Relaxed structures: C2/c ZnSiO3(110) on R-3m AgScO2(11-20)

1 cell of ZnSiO3(110) on 1 of AgScO2(11-20), with [001] along [1-100]; the film is strained by +4.9% and −3.7% in the plane and −0.5% along its normal. The learned potential PET-MAD placed the film on the substrate, for up to three pairs of terminations. DFT then relaxed up to 6 Å on each side of the interface, with the rest of the substrate held and the rest of the film rigid, and the same atoms of each slab alone.

The interface (12 Ag, 60 O, 12 Sc, 12 Si and 12 Zn atoms), relaxed in r2SCAN+rVV10:
108
Lattice="5.5415 0 0 1.8472 6.1907 0 0 0 51.2" pbc="T T F"
O 2.616 2.045 6.829
O 4.769 4.132 6.819
Sc 0.921 3.088 6.948
Ag 4.618 6.184 6.946
Sc 3.693 3.092 8.247
O 5.538 2.062 8.376
O 1.848 4.122 8.37
Ag 7.386 6.187 8.47
O 2.769 2.082 9.965
Sc 6.464 3.095 10.006
O 4.62 4.108 9.963
Ag 4.619 6.19 9.994
Ag 0 0 11.552
O 5.542 2.067 11.552
Sc 3.694 3.095 11.552
O 1.847 4.124 11.552
Ag 2.771 0 13.152
O 2.771 2.067 13.152
Sc 0.924 3.095 13.152
O 4.618 4.124 13.152
Ag 0 0 14.751
O 5.542 2.067 14.751
Sc 3.694 3.095 14.751
O 1.847 4.124 14.751
Ag 2.771 0 16.351
O 2.771 2.067 16.351
Sc 0.924 3.095 16.351
O 4.618 4.124 16.351
Ag 0 0 17.951
O 5.542 2.067 17.951
Sc 3.694 3.095 17.951
O 1.847 4.124 17.951
O 2.766 2.058 19.522
Sc 0.924 3.084 19.546
Ag 4.615 6.178 19.54
O 4.618 4.108 19.553
O 5.54 2.017 21.103
Sc 3.695 3.054 21.119
Ag 1.838 6.137 21.138
O 1.837 4.067 21.181
O 2.78 1.974 22.66
Ag 4.609 6.074 22.696
Sc 0.916 2.964 22.752
O 4.605 3.99 22.777
O 5.47 1.837 24.211
Ag 1.79 5.927 24.22
Sc 3.707 2.869 24.254
O 1.862 3.832 24.458
O 2.658 1.246 25.47
Zn 1.131 2.56 25.762
O 4.39 4.646 25.752
Si 4.438 6.141 26.424
O 5.282 2.148 27.046
Zn 3.981 3.507 27.218
O 3.025 6.167 27.341
O 5.766 6.109 27.415
Si 5.305 0.71 27.79
O 2.295 2.836 27.78
Si 2.332 3.261 29.318
O 5.361 0.888 29.403
O 3.846 4.032 29.376
O 6.603 4.231 29.638
Zn 1.403 0.386 30.324
Si 5.157 4.273 30.381
O 2.417 2.127 30.471
O 4.877 5.746 30.958
Zn 4.163 1.195 31.103
O 5.179 3.116 31.52
O 0.376 0.591 32.046
Zn 1.394 2.511 32.461
O 2.543 4.178 32.661
O 3.146 1.616 33.11
Si 2.249 5.658 33.221
Zn 4.186 3.313 33.259
O 6.307 5.695 33.931
O 5.803 2.739 34.182
O 3.527 5.981 34.219
Si 3.175 0.484 34.273
Si 6.094 3.252 35.687
O 2.047 3.947 35.743
O 3.468 0.995 35.779
O 4.809 4.23 36.031
Zn 5.085 0.422 36.702
Si 3.326 4.268 36.74
O 6.125 2.121 36.852
O 3.032 5.748 37.302
Zn 2.335 1.223 37.499
O 3.351 3.144 37.915
O 4.09 0.619 38.441
Zn 5.107 2.539 38.856
O 6.257 4.206 39.057
O 1.274 1.647 39.612
Si 5.951 5.679 39.604
Zn 2.335 3.349 39.666
O 4.467 5.71 40.29
O 3.956 2.876 40.538
O 7.206 5.962 40.635
Si 1.319 0.448 40.705
Si 4.063 3.158 42.132
O 1.64 0.729 42.264
O 2.663 3.921 42.515
O 5.395 4.125 42.462
Zn 3.376 0.076 42.855
O 4.266 1.791 42.939
Si 1.286 4.032 43.435
Zn 0.39 1.154 43.773
O 6.765 5.588 43.954
O 1.14 2.784 44.396

The slab of R-3m AgScO2(11-20) alone (12 Ag, 24 O and 12 Sc atoms), relaxed in r2SCAN+rVV10:
48
Lattice="5.5415 0 0 1.8472 6.1907 0 0 0 30.72" pbc="T T F"
O 2.616 2.045 6.638
O 4.769 4.132 6.628
Sc 0.921 3.088 6.758
Ag 4.618 6.184 6.755
Sc 3.693 3.092 8.056
O 5.538 2.062 8.185
O 1.848 4.122 8.179
Ag 7.386 6.187 8.279
O 2.769 2.082 9.774
Sc 6.464 3.095 9.815
O 4.62 4.108 9.772
Ag 4.619 6.19 9.803
Ag 0 0 11.361
O 5.542 2.067 11.361
Sc 3.694 3.095 11.361
O 1.847 4.124 11.361
Ag 2.771 0 12.961
O 2.771 2.067 12.961
Sc 0.924 3.095 12.961
O 4.618 4.124 12.961
Ag 0 0 14.56
O 5.542 2.067 14.56
Sc 3.694 3.095 14.56
O 1.847 4.124 14.56
Ag 2.771 0 16.16
O 2.771 2.067 16.16
Sc 0.924 3.095 16.16
O 4.618 4.124 16.16
Ag 0 0 17.76
O 5.542 2.067 17.76
Sc 3.694 3.095 17.76
O 1.847 4.124 17.76
Ag 2.772 0 19.33
O 4.617 4.122 19.349
O 2.772 2.069 19.35
Sc 0.924 3.095 19.38
Ag 0.001 0.001 20.929
Sc 3.695 3.096 20.904
O 5.54 2.078 20.959
O 1.85 4.114 20.958
Ag 2.773 0.003 22.439
O 2.771 2.066 22.538
O 4.621 4.13 22.535
Sc 0.925 3.096 22.671
Ag 0.001 0.003 23.967
Sc 3.696 3.101 23.959
O 5.384 2.051 24.085
O 2.005 4.145 24.085

The strained slab of C2/c ZnSiO3(110) alone (36 O, 12 Si and 12 Zn atoms), relaxed in r2SCAN+rVV10:
60
Lattice="5.5415 0 0 1.8472 6.1907 0 0 0 32" pbc="T T F"
O 2.602 1.013 6.577
O 4.347 4.391 7.02
Zn 3.345 2.643 7.209
Si 4.29 5.95 7.531
O 4.989 2.013 8.09
Zn 5.883 3.726 8.149
O 2.913 6.066 8.448
O 5.722 5.852 8.51
O 2.087 3.074 8.716
Si 5.208 0.623 8.855
Si 2.385 3.33 10.284
O 3.863 4.056 10.398
O 5.311 0.86 10.454
O 6.609 4.24 10.695
Zn 1.394 0.394 11.332
O 2.447 2.102 11.345
Si 5.143 4.282 11.417
O 4.859 5.745 12.017
Zn 4.153 1.192 12.125
O 5.169 3.114 12.541
O 0.366 0.588 13.067
Zn 1.383 2.508 13.482
O 2.533 4.175 13.683
O 3.136 1.613 14.132
Si 2.239 5.655 14.242
Zn 4.176 3.311 14.28
O 6.297 5.692 14.952
O 5.793 2.736 15.203
O 3.517 5.978 15.24
Si 3.165 0.481 15.294
Si 6.084 3.249 16.708
O 3.458 0.992 16.8
O 2.036 3.944 16.764
O 4.798 4.227 17.052
Zn 5.075 0.42 17.723
Si 3.316 4.265 17.761
O 6.115 2.118 17.873
O 3.022 5.745 18.323
Zn 2.325 1.22 18.52
O 3.341 3.142 18.937
O 4.08 0.616 19.462
Zn 5.097 2.537 19.877
O 6.246 4.203 20.078
O 1.264 1.644 20.634
Si 5.94 5.676 20.625
Zn 2.324 3.346 20.687
O 4.457 5.708 21.312
O 3.946 2.873 21.559
Si 1.309 0.445 21.726
O 7.196 5.959 21.656
Si 4.053 3.155 23.153
O 1.63 0.726 23.286
O 2.653 3.918 23.536
O 5.385 4.122 23.483
Zn 3.366 0.073 23.877
O 4.256 1.788 23.961
Si 1.276 4.03 24.457
Zn 0.38 1.151 24.794
O 6.755 5.585 24.975
O 1.13 2.782 25.417
